Relaxed structures: amorphous SiO2/HfO2 with an oxide layer of 50% Lu and 50% Th

Each slab has the added oxide between SiO2 below and HfO2 above. Learned potentials melted, quenched and relaxed it. DFT then relaxed only its middle, for up to 12 steps.

A slab (Hf24Lu4O110Si24Th4), relaxed in r2SCAN:
166
Lattice="10.5 0 0 0 10.5 0 0 0 29" pbc="T T F"
O 7.487 4.775 5.019
O 4.785 4.361 5.128
O 6.222 2.207 5.291
O 2.153 3.563 5.488
O 9.976 4.324 5.452
O 9.567 6.902 5.484
Si 6.265 3.812 5.577
O 1.538 8.068 5.704
O 0.274 1.742 5.778
Si 8.825 5.439 5.782
O 8.296 1.01 5.944
O 9.984 9.557 5.873
O 6.051 10.086 5.851
Si 0.625 3.317 6.022
Si 3.409 4.463 6.011
O 2.889 5.972 6.032
O 4.306 8.141 6.108
Si 10.488 8.053 6.222
Si 6.728 1.001 6.275
Si 9.77 0.587 6.365
Si 2.859 7.511 6.472
Si 5.507 8.925 6.854
O 6.395 3.799 7.197
O 8.242 5.737 7.268
O 6.797 7.999 7.292
O 3.838 4.085 7.545
O 0.604 3.731 7.576
O 6.477 1.127 7.902
O 0.049 7.833 7.874
O 9.853 0.628 7.972
Si 7.15 6.618 8.085
O 2.609 7.785 8.056
Si 5.287 4.387 8.207
O 4.895 9.647 8.172
O 5.663 5.964 8.273
Si 1.266 8.162 8.899
Si 5.531 0.416 8.996
Si 1.006 3.305 9.127
Si 10.478 0.404 9.417
O 2.568 3.209 9.425
O 1.112 9.718 9.393
O 7.757 6.843 9.558
O 4.36 1.267 9.69
O 5.162 3.711 9.66
O 0.468 1.9 9.764
O 0.319 4.54 9.911
Si 3.916 2.778 10.228
O 1.106 7.186 10.189
O 6.563 10.492 10.226
O 9.285 10.422 10.393
Si 0.515 5.787 10.881
Si 7.981 6.419 11.107
Si 7.929 0.343 11.154
O 3.501 8.526 11.201
O 9.565 6.26 11.41
O 7.233 5.022 11.494
O 8.029 1.899 11.61
O 3.664 2.945 11.774
O 1.58 5.566 12.057
O 7.377 7.519 12.078
Th 5.404 8.995 12.15
O 7.642 9.935 12.424
O 4.828 5.41 12.729
Th 2.013 7.965 12.695
Si 6.371 4.893 12.869
Si 8.115 2.407 13.161
O 2.294 0.117 13.27
Lu 3.054 4.341 13.329
O 6.755 3.337 13.43
O 9.458 3.317 13.476
O 0.17 9.248 13.521
O 4.916 0.405 13.598
O 3.934 8.227 13.702
Si 3.444 0.948 14.056
O 8.236 1.175 14.186
O 6.77 5.694 14.216
Th 8.543 8.544 14.17
O 6.235 8.329 14.299
O 3.3 2.504 14.496
O 2.535 6.314 14.451
O 9.991 6.902 14.521
O 0.631 1.69 14.899
Si 10.334 3.073 14.853
Hf 4.821 6.747 14.869
Hf 1.091 10.261 15.023
O 0.928 4.245 15.17
O 4.393 4.736 15.367
O 3.187 0.224 15.591
Lu 5.277 9.915 15.559
Lu 6.48 4.126 15.822
Hf 0.865 6.346 15.756
O 1.597 8.375 15.968
O 9.822 9.995 16.008
O 9.239 2.982 16.092
Hf 8.19 1.127 16.215
O 6.435 1.932 16.209
O 7.274 9.721 16.158
O 4.321 8.034 16.339
O 6.632 6.235 16.587
Th 3.057 3.402 16.904
O 9.664 5.861 17.05
O 1.816 5.335 17.539
Hf 2.905 8.894 17.541
O 1.576 0.002 17.674
O 5.162 4.031 17.698
O 5.034 10.127 17.823
Lu 10.017 3.999 18.012
O 7.761 4.109 17.969
Hf 7.857 6.295 18
Hf 10.219 9.525 18.047
O 8.536 0.364 18.099
O 8.712 8.168 18.09
O 1.082 2.622 18.155
Hf 7.067 9.412 18.221
O 1.043 7.966 18.446
O 3.503 2.039 18.651
Si 6.341 3.788 18.78
O 6.414 7.576 18.899
O 3.43 7.637 18.998
Hf 1.675 1.145 19.407
O 6.325 2.335 19.381
Hf 1.626 6.255 19.375
Hf 4.963 0.875 19.475
O 6.421 5.13 19.75
O 10.472 5.148 19.769
O 0.061 10.447 19.796
O 3.372 5.313 19.923
Hf 4.922 6.787 19.887
O 6.56 10.167 19.945
O 3.212 10.321 19.906
O 1.521 3.286 21.515
O 5.024 3.283 21.513
O 8.518 3.285 21.512
O 1.526 8.536 21.519
O 5.019 8.534 21.513
O 8.52 8.534 21.515
O 1.521 0.564 21.711
O 5.019 0.563 21.712
O 8.521 0.561 21.709
O 1.522 5.814 21.709
O 5.022 5.812 21.707
O 8.522 5.813 21.71
Hf 3.271 4.7 21.996
Hf 6.77 4.7 21.996
Hf 10.271 4.701 21.997
Hf 3.27 9.949 22.001
Hf 6.769 9.95 21.997
Hf 10.271 9.951 22
Hf 1.521 2.037 23.099
Hf 5.021 2.037 23.1
Hf 8.52 2.038 23.097
Hf 1.523 7.285 23.102
Hf 5.022 7.286 23.098
Hf 8.521 7.286 23.1
O 3.269 0.89 23.526
O 6.771 0.891 23.522
O 10.27 0.892 23.524
O 3.272 3.332 23.471
O 6.771 3.334 23.474
O 10.268 3.333 23.471
O 3.273 6.139 23.522
O 6.772 6.141 23.521
O 10.272 6.14 23.524
O 3.274 8.581 23.477
O 6.768 8.583 23.472
O 10.27 8.582 23.475

A slab (Hf24Lu4O110Si24Th4), relaxed in r2SCAN:
166
Lattice="10.5 0 0 0 10.5 0 0 0 29" pbc="T T F"
O 8.751 1.072 5.007
O 0.899 1.515 5.124
O 9.747 3.645 5.215
O 7.981 8.925 5.285
O 6.188 0.344 5.485
O 3.649 1.097 5.539
O 9.071 6.394 5.491
Si 9.928 2.061 5.595
Si 7.746 10.481 5.724
O 7.373 4.471 5.863
Si 8.949 4.845 5.996
Si 2.13 1.106 6.122
Si 8.864 7.868 6.166
O 10.311 8.581 6.245
Si 5.07 1.144 6.337
O 5.533 2.681 6.503
O 1.906 10.106 6.699
Si 6.373 3.944 7.014
O 9.815 1.931 7.224
O 8.029 0.079 7.33
O 2.064 2.247 7.256
O 5.334 5.141 7.355
Si 0.784 9.171 7.382
O 9.45 4.824 7.553
O 8.181 7.773 7.651
O 4.922 0.519 7.837
O 1.421 7.861 8.068
Si 9.256 0.728 8.163
O 7.304 3.575 8.308
O 10.433 10.126 8.394
O 3.167 4.187 8.504
Si 4.35 5.271 8.623
Si 2.384 2.801 8.719
O 3.718 6.763 8.703
Si 8.465 4.6 8.825
O 7.633 5.905 9.243
Si 7.952 7.475 9.193
Si 2.205 7.12 9.274
Si 4.482 0.676 9.368
O 3.258 1.726 9.518
O 8.826 1.249 9.633
O 1.086 3.145 9.58
O 1.274 5.833 9.736
O 6.628 8.201 9.789
O 4.082 9.732 9.911
O 5.735 1.421 10.112
O 9.429 4.359 10.079
O 4.981 4.95 10.085
O 9.175 7.875 10.205
Si 0.536 4.48 10.29
O 2.384 8.047 10.588
Si 9.014 1.115 11.245
Si 6.374 7.946 11.367
Si 3.394 9.146 11.352
Si 6.154 2.051 11.521
O 6.571 3.638 11.615
Si 5.576 4.971 11.588
O 9.569 10.137 11.604
O 6.384 6.376 11.749
Si 9.174 8.57 11.7
O 2.901 0.201 11.793
O 0.726 4.414 11.883
O 5.029 8.67 11.895
O 7.527 1.317 11.995
O 9.894 2.156 12.037
O 7.615 8.548 12.221
O 4.951 1.808 12.57
O 4.6 4.879 12.845
O 10.161 7.953 12.782
Si 3.44 1.267 12.854
O 2.915 8.52 12.893
O 2.443 2.54 12.966
Si 1.344 3.726 13.226
Lu 1.481 7.207 13.573
Lu 8.807 2.962 13.721
O 2.024 5.095 13.783
O 3.641 0.408 14.242
O 0.305 3.249 14.373
Th 4.811 8.547 14.4
O 7.969 4.49 14.941
O 8.75 1.287 14.97
Th 3.922 4.975 15.03
Th 10.461 10.284 14.986
O 3.149 7.144 15.14
O 6.386 9.726 15.132
O 5.778 6.611 15.204
O 0.827 8.329 15.336
O 3.25 2.906 15.83
O 1.5 0.813 16.157
Hf 3.593 0.809 16.204
Hf 7.05 5.497 16.259
Lu 7.274 0.576 16.357
O 1.898 5.287 16.534
O 5.388 1.583 16.668
O 5.523 4.362 16.738
O 9.11 9.632 16.675
O 4.076 9.364 16.814
Lu 1.872 7.325 16.957
Th 1.509 3.227 17.205
O 7.896 4.877 18.007
O 6.965 7.238 17.95
O 3.321 1.601 18.146
O 3.728 7 18.138
O 10.342 7.337 18.118
O 10.201 1.86 18.183
Hf 5.008 2.989 18.214
O 6.853 9.813 18.191
O 7.185 2.131 18.334
Hf 5.185 8.444 18.314
Hf 8.664 8.517 18.273
O 0.109 4.425 18.613
O 3.251 4.098 18.657
Hf 8.864 3.31 18.876
O 1.627 9.937 19.354
O 5.533 4.574 19.566
O 8.918 9.938 19.641
Hf 0.084 0.641 19.746
Hf 6.969 0.671 19.736
Hf 3.689 5.747 19.697
Hf 7.071 5.84 19.722
Hf 10.377 6.038 19.725
O 4.824 9.764 19.712
Hf 3.235 0.518 19.813
O 5.224 1.829 20.102
O 1.781 6.566 20.124
O 8.669 7.253 20.142
O 5.338 7.113 20.161
O 1.678 1.874 20.303
O 8.697 1.859 20.324
O 8.697 4.662 20.345
O 3.476 0.701 21.876
O 6.98 0.7 21.877
O 10.474 0.706 21.879
O 3.474 5.949 21.881
O 6.975 5.95 21.879
O 10.482 5.957 21.884
O 3.477 3.227 22.073
O 6.979 3.227 22.073
O 10.477 3.234 22.07
O 3.477 8.476 22.075
O 6.979 8.476 22.073
O 10.479 8.482 22.073
Hf 1.725 2.116 22.359
Hf 5.226 2.114 22.36
Hf 8.729 2.114 22.362
Hf 1.727 7.364 22.367
Hf 5.227 7.363 22.364
Hf 8.729 7.365 22.363
Hf 3.476 4.698 23.464
Hf 6.978 4.698 23.462
Hf 10.478 4.7 23.465
Hf 3.478 9.95 23.461
Hf 6.979 9.949 23.462
Hf 10.478 9.952 23.463
O 1.726 0.744 23.831
O 5.227 0.742 23.833
O 8.726 0.743 23.837
O 1.727 5.993 23.843
O 5.226 5.991 23.837
O 8.725 5.992 23.834
O 1.725 3.55 23.888
O 5.228 3.55 23.887
O 8.729 3.551 23.89
O 1.727 8.804 23.891
O 5.228 8.801 23.887
O 8.729 8.801 23.89

A slab (Hf24Lu4O110Si24Th4), relaxed in r2SCAN:
166
Lattice="10.5 0 0 0 10.5 0 0 0 30" pbc="T T F"
O 8.5 3.417 5.2
O 6.526 1.433 5.719
Si 7.221 2.867 6.12
O 3.839 0.305 6.288
O 5.876 3.805 6.333
Si 9.366 3.855 6.59
Si 5.399 0.698 6.685
O 9.153 5.465 6.742
O 0.466 3.497 6.81
O 6.089 9.77 6.953
O 1.533 9.385 7.14
Si 2.679 0.043 7.436
O 3.312 3.668 7.433
O 8.234 2.994 7.472
O 7.688 7.738 7.53
Si 4.943 3.433 7.644
O 1.906 1.447 7.668
Si 1.785 3.06 7.735
O 5.182 1.82 7.875
Si 8.811 6.591 7.863
O 10.291 7.312 8.055
Si 6.584 8.789 8.12
Si 1.046 8.331 8.318
O 5.242 8.067 8.743
O 5.672 4.279 8.823
O 2.461 7.602 8.762
O 3.459 9.999 8.782
O 8.081 5.749 9.061
O 1.367 3.552 9.231
O 7.314 9.8 9.169
Si 3.756 8.474 9.314
O 0.505 9.265 9.532
O 3.637 3.238 10.324
Si 5.174 3.841 10.4
Si 2.164 3.857 10.558
Si 8.252 6.274 10.602
O 7.859 7.848 10.729
Si 7.82 9.48 10.705
O 3.665 8.447 10.912
O 2.216 5.397 11.049
Si 0.401 9.763 11.03
O 1.177 0.662 11.212
O 6.053 2.772 11.182
O 9.311 9.947 11.229
O 4.877 5.192 11.312
O 9.676 6.049 11.349
O 7.295 5.436 11.537
O 1.238 3.181 11.712
O 6.901 10.069 11.906
O 1.193 8.798 12.14
Si 2.882 8.494 12.315
Si 1.312 1.743 12.388
Si 5.954 5.698 12.394
Si 2.254 5.594 12.659
Lu 6.404 1.576 12.882
O 5.835 7.196 12.931
Si 9.757 5.992 12.996
O 2.873 7.035 13.021
O 2.774 1.721 13.123
O 0.776 5.548 13.26
O 3.486 9.561 13.291
O 3.125 4.42 13.382
O 9.327 7.492 13.534
O 0.293 1.512 13.573
O 8.195 2.045 13.736
O 6.172 4.702 13.686
O 8.864 4.865 13.772
Th 7.194 8.637 13.945
Si 3.333 2.968 14.018
O 4.846 2.474 14.287
Si 9.436 1.371 14.471
O 9.235 10.234 14.485
O 6.093 0.004 14.609
Si 7.484 4.867 14.642
Lu 0.319 8.781 14.609
Lu 3.795 0.174 15.018
O 7.432 6.332 15.328
O 2.696 2.824 15.515
O 0.453 6.653 15.532
O 1.841 9.918 15.702
O 7.307 3.725 15.806
O 9.853 2.16 15.905
O 3.204 5.721 16.081
O 7.41 8.697 16.242
O 4.575 9.03 16.183
Si 1.659 6.093 16.43
Th 4.918 3.416 16.748
O 10.159 8.875 16.695
O 4.84 1.249 16.796
Hf 6.339 10.338 16.816
Th 8.826 7.052 17.069
Lu 1.425 2.586 17.22
O 7.666 1.17 17.348
Hf 8.476 2.93 17.342
O 1.021 4.925 17.433
Th 4.378 7.325 17.445
O 1.965 7.42 17.394
Hf 1.347 9.42 17.556
O 5.556 5.438 17.708
O 8.415 4.955 18.018
O 2.208 0.703 18.124
O 3.186 3.328 18.333
O 10.169 2.589 18.598
O 6.589 3.223 18.628
O 5.965 9.431 18.577
O 10.216 7.186 19.019
O 3.061 8.872 18.996
O 7.542 7.213 19.078
O 10.414 10.18 19.199
O 3.112 5.998 19.345
Hf 6.804 5.328 19.355
Hf 1.17 5.731 19.409
Hf 3.133 0.279 19.96
Hf 10.261 1.45 20.182
O 5.3 6.977 20.177
Hf 6.566 8.589 20.239
O 4.598 1.681 20.277
Hf 3.271 3.383 20.326
O 1.839 1.768 20.486
Hf 6.628 2.533 20.538
Hf 10.336 8.55 20.456
O 8.312 1.513 20.558
Hf 3.361 7.654 20.604
O 5.061 4.218 20.837
O 1.464 4.346 20.8
O 7.829 4.296 20.777
O 1.385 7.128 20.85
O 8.437 9.194 20.909
O 4.684 9.453 20.94
O 1.592 9.655 20.986
O 3.154 8.274 22.544
O 6.654 8.278 22.548
O 3.152 3.022 22.552
O 6.649 3.026 22.555
O 10.155 3.03 22.551
O 10.153 8.28 22.552
O 3.155 0.301 22.746
O 6.656 0.305 22.741
O 10.155 0.306 22.738
O 3.153 5.548 22.74
O 6.655 5.553 22.742
O 10.152 5.557 22.749
Hf 1.401 4.438 23.034
Hf 4.903 4.433 23.034
Hf 8.404 4.44 23.036
Hf 1.404 9.688 23.03
Hf 4.905 9.687 23.03
Hf 8.405 9.689 23.03
Hf 3.154 1.771 24.137
Hf 6.655 1.771 24.136
Hf 10.155 1.773 24.132
Hf 3.155 7.021 24.127
Hf 6.655 7.024 24.131
Hf 10.155 7.027 24.137
O 1.4 3.065 24.509
O 4.9 3.066 24.512
O 8.406 3.065 24.506
O 1.406 8.317 24.503
O 4.903 8.316 24.502
O 8.403 8.318 24.504
O 1.403 0.623 24.559
O 4.907 0.624 24.558
O 8.405 0.623 24.558
O 1.406 5.876 24.56
O 4.904 5.875 24.554
O 8.402 5.877 24.565

A slab (Hf24Lu4O110Si24Th4), relaxed in r2SCAN:
166
Lattice="10.5 0 0 0 10.5 0 0 0 29" pbc="T T F"
O 1.021 2.878 5.143
O 8.848 3.365 5.123
O 9.662 0.844 5.274
O 3.728 3.622 5.309
O 1.872 5.429 5.33
O 8.934 8.699 5.271
O 8.555 5.945 5.353
O 5.6 1.878 5.611
O 6.349 4.383 5.605
Si 10.038 2.383 5.663
Si 2.183 3.877 5.739
Si 7.954 4.515 5.869
O 3.03 7.819 5.957
Si 8.817 10.15 6.005
Si 5.149 3.364 6.057
Si 9.135 7.288 6.072
O 4.617 9.996 6.126
O 7.244 10.468 6.122
O 0.26 7.228 6.25
Si 1.817 6.752 6.285
Si 5.798 0.552 6.502
Si 4.233 8.568 6.792
O 5.679 7.827 6.987
O 10.024 2.492 7.291
O 2.139 3.711 7.359
O 8.223 7.359 7.431
O 8.171 4.303 7.485
O 9.385 9.998 7.507
O 4.959 3.397 7.685
O 2.187 6.271 7.797
O 5.723 0.973 8.084
Si 9.48 3.697 8.233
Si 6.803 7.678 8.156
O 0.044 4.913 8.335
O 3.749 8.803 8.306
O 1.15 9.013 8.304
Si 1.66 4.864 8.392
Si 10.202 9.527 8.788
Si 5.286 2.342 8.872
O 6.986 8.978 9.126
O 6.203 6.548 9.172
Si 2.471 9.006 9.245
O 3.858 2.109 9.543
O 9.186 3.003 9.639
O 9.423 8.373 9.668
O 10.327 0.239 9.861
O 2.182 4.557 9.879
O 2.567 10.41 9.999
O 6.23 2.846 10.115
O 2.381 7.895 10.407
Si 7.997 8.735 10.396
Si 3.201 1.2 10.668
Si 6.042 6.67 10.794
O 1.979 2.146 11.204
Si 9.397 3.042 11.224
Si 1.812 3.788 11.243
O 7.348 7.531 11.277
O 8.248 10.041 11.305
Si 9.813 0.054 11.411
O 6.03 5.184 11.358
O 4.713 7.389 11.396
Si 6.474 3.647 11.538
O 0.202 3.944 11.589
O 4.316 0.722 11.758
Si 3.179 7.747 11.803
O 8.076 3.667 11.858
O 9.732 1.617 11.952
O 0.189 9.549 12.272
O 2.613 4.219 12.522
O 2.356 6.812 12.796
O 3.181 9.1 12.76
O 5.779 3.191 12.915
Si 3.913 0.023 13.182
O 2.82 1.052 13.789
Th 0.957 2.433 14.005
Hf 2.661 5.394 14.243
Th 0.815 8.826 14.38
O 4.892 10.151 14.408
O 0.172 0.448 14.463
O 0.799 4.706 14.579
O 4.676 5.945 14.61
Hf 5.474 4.02 14.707
O 9.385 7.222 14.83
O 3.492 3.588 14.909
O 9.507 2.823 15.186
O 2.269 6.967 15.553
O 7.83 10.135 15.632
O 7.173 4.461 15.655
Th 4.33 8.088 15.691
Lu 3.643 1.446 15.802
Th 9.411 4.929 15.793
O 2.615 9.704 15.804
O 5.541 2.475 16.141
Hf 8.361 8.377 16.086
Lu 9.415 0.861 16.186
O 1.611 2.246 16.195
O 10.281 9.256 16.384
O 6.426 7.563 16.641
Hf 6.721 3.123 17.633
O 0.312 4.56 17.664
O 8.158 1.701 17.8
O 8.718 7.455 17.848
O 3.465 8.03 17.801
Lu 1.725 9.886 17.774
O 3.151 1.192 17.933
O 2.893 4.468 18.027
O 8.184 4.673 17.97
O 5.595 4.869 17.982
O 0.256 0.927 18.129
Hf 1.609 2.845 18.171
Lu 1.738 6.374 18.265
Hf 6.934 6.369 18.296
O 0.827 8.319 18.75
O 5.452 2.647 19.15
O 5.394 9.928 19.256
Hf 9.264 1.297 19.494
Hf 4.22 4.565 19.491
Hf 9.546 4.564 19.546
Hf 4.287 1.042 19.605
O 5.585 6.801 19.627
Hf 9.618 7.948 19.609
Hf 4.297 8.311 19.618
O 0.202 2.889 19.664
O 0.219 6.159 19.783
O 8.719 9.848 19.898
O 2.976 2.86 20.008
O 3.052 6.317 19.981
O 8.173 6.336 20.032
O 2.891 9.906 20.017
O 8.163 2.948 20.077
O 4.133 1.125 21.691
O 9.38 1.122 21.672
O 4.131 4.623 21.69
O 9.381 4.617 21.675
O 4.134 8.119 21.689
O 9.381 8.123 21.673
O 1.605 1.121 21.878
O 6.852 1.118 21.875
O 1.607 4.617 21.881
O 6.852 4.62 21.869
O 1.608 8.123 21.88
O 6.853 8.118 21.866
Hf 2.723 2.869 22.176
Hf 7.97 2.87 22.153
Hf 2.724 6.371 22.174
Hf 7.971 6.369 22.153
Hf 2.722 9.872 22.173
Hf 7.969 9.869 22.152
Hf 0.129 1.119 23.261
Hf 5.388 1.117 23.273
Hf 0.133 4.616 23.263
Hf 5.388 4.619 23.27
Hf 0.132 8.12 23.261
Hf 5.39 8.116 23.268
O 4.094 2.873 23.65
O 9.338 2.868 23.628
O 4.093 6.37 23.649
O 9.339 6.37 23.628
O 4.093 9.872 23.645
O 9.337 9.875 23.627
O 1.28 2.866 23.697
O 6.536 2.87 23.686
O 1.279 6.369 23.69
O 6.537 6.369 23.684
O 1.278 9.869 23.694
O 6.536 9.863 23.686

A slab (Hf24Lu4O110Si24Th4), relaxed in r2SCAN:
166
Lattice="10.5 0 0 0 10.5 0 0 0 30" pbc="T T F"
O 0.058 4.29 5.448
O 0.013 8.662 5.44
O 8.322 10.027 5.519
O 9.067 2.102 5.556
O 1.52 6.485 5.691
O 8.272 7.332 5.714
O 6.614 1.457 5.837
O 2.605 4.09 5.813
O 2.578 8.879 5.779
O 8.034 4.657 5.91
Si 9.26 3.594 6.117
Si 9.034 8.709 6.089
Si 8.101 0.973 6.192
Si 1.323 4.971 6.187
Si 1.286 8.006 6.168
O 4.821 10.1 6.203
O 4.25 2.17 6.297
O 4.728 7.453 6.334
O 4.949 4.838 6.635
Si 3.943 8.838 6.63
Si 5.319 1.043 6.693
Si 3.852 3.66 6.725
Si 8.076 6.075 6.717
Si 5.199 6.271 7.34
O 6.773 6.34 7.601
O 9.481 3.463 7.734
O 9.126 8.83 7.714
O 8.233 0.871 7.815
O 1.112 4.947 7.816
O 9.29 6.03 7.799
O 1.049 8.034 7.781
O 3.565 8.89 8.209
O 5.707 0.946 8.283
O 3.523 3.583 8.285
Si 10.117 4.784 8.438
Si 10.39 8.672 8.716
O 4.507 6.543 8.787
Si 7.152 0.854 9.034
O 1.491 1.993 9.062
O 0.244 10.226 9.25
Si 3.549 7.743 9.43
Si 2.739 2.949 9.499
O 7.147 9.941 9.804
O 2.153 7.045 9.949
Si 1.284 0.677 10.033
O 9.825 4.572 10.019
O 10.277 7.918 10.117
O 7.595 1.927 10.185
O 3.892 2.096 10.206
O 2.093 3.844 10.732
O 2.501 10.363 10.652
O 7.854 6.305 10.761
O 4.369 8.015 10.791
Lu 5.801 5.998 11.144
Si 0.991 7.366 11.104
Si 9.162 5.537 11.258
O 0.764 1.642 11.389
Lu 9.142 2.527 11.455
O 5.284 3.938 11.474
Si 4.597 2.498 11.607
O 0.042 6.222 11.817
Lu 6.937 10.361 11.785
O 5.245 1.096 12.072
Si 1.735 2.928 12.058
O 1.735 8.21 12.239
O 8.631 4.383 12.298
Th 3.559 9.566 12.48
O 3.219 2.513 12.669
O 5.654 8.915 12.721
O 8.376 1.174 12.871
O 0.773 3.506 13.164
O 6.238 6.103 13.152
O 8.199 9.168 13.268
O 10.425 10.497 13.916
Si 8.805 0.017 13.953
Hf 6.794 7.777 14.029
Lu 7.502 4.49 14.296
O 5.971 3.032 14.412
O 4.21 0.208 14.661
O 8.159 6.599 14.973
O 1.648 1.667 15.056
O 9.326 3.692 15.075
Si 0.944 0.187 15.15
Th 4.191 2.388 15.222
Hf 0.671 3.543 15.287
O 2.55 4.479 15.253
O 1.879 9.364 15.267
O 8.144 0.154 15.411
O 5.513 8.025 15.426
O 4.84 5.036 16.153
O 2.927 7.071 16.163
Si 3.277 5.49 16.298
O 0.086 0.318 16.513
Th 4.232 9.377 16.495
O 7.374 4.684 16.614
O 0.294 5.879 16.553
Hf 1.098 7.882 16.814
O 9.589 8.347 16.836
Hf 8.691 6.327 16.889
O 3.479 1.162 17.271
Si 5.927 4.412 17.254
Hf 8.661 10.107 17.271
O 0.922 3.111 17.442
O 5.444 2.864 17.472
O 6.376 9.804 17.483
O 2.863 5.063 17.821
O 1.873 9.53 17.908
Hf 1.356 1.142 18.115
O 7.527 7.232 18.195
Hf 0.802 4.965 18.512
O 9.719 0.986 18.614
O 5.812 5.266 18.606
O 1.325 7.13 18.649
O 9.341 5.359 18.76
O 4.203 8.554 18.876
Hf 4.529 1.771 19.139
O 8.22 9.526 19.249
Hf 6.212 8.931 19.35
O 2.625 1.261 19.653
Hf 2.39 8.826 19.823
Th 3.921 5.573 19.871
Hf 7.611 5.911 19.87
O 5.714 0.364 20.083
O 4.451 3.404 20.172
O 1.704 4.393 20.226
O 0.748 10.055 20.346
Hf 9.338 0.165 20.372
O 6.102 7.15 20.358
O 7.133 4.151 20.591
O 2.42 7.142 20.91
O 8.148 1.378 21.442
O 0.147 1.914 21.613
O 3.074 9.673 21.605
O 10.404 5.32 21.872
O 8.117 6.332 21.861
O 8.289 9.162 21.917
O 4.7 5.546 21.977
O 5.605 8.92 22.058
Hf 1.208 3.715 22.223
Hf 6.192 4.027 22.244
Hf 6.634 0.266 22.326
Hf 1.494 0.369 22.258
O 5.497 2.105 22.399
Hf 1.1 6.976 22.48
O 0.642 8.945 22.595
O 2.521 2.265 22.75
Hf 6.772 7.449 23.006
Hf 9.191 1.951 23.169
O 2.136 5.171 23.229
O 7.825 3.446 23.29
Hf 8.98 5.258 23.386
Hf 3.98 9.085 23.461
Hf 9.364 9.229 23.627
O 6.702 5.522 23.692
O 2.683 7.499 23.687
O 8.014 0.407 23.834
O 0.012 0.501 23.779
Hf 4.107 1.856 23.831
O 10.288 3.639 23.811
Hf 3.99 5.759 23.792
O 10.063 6.918 23.872
O 2.785 0.148 23.991
O 5.298 0.166 23.952
O 5.069 7.472 24.225
O 4.437 3.806 24.306
O 7.831 8.207 24.399
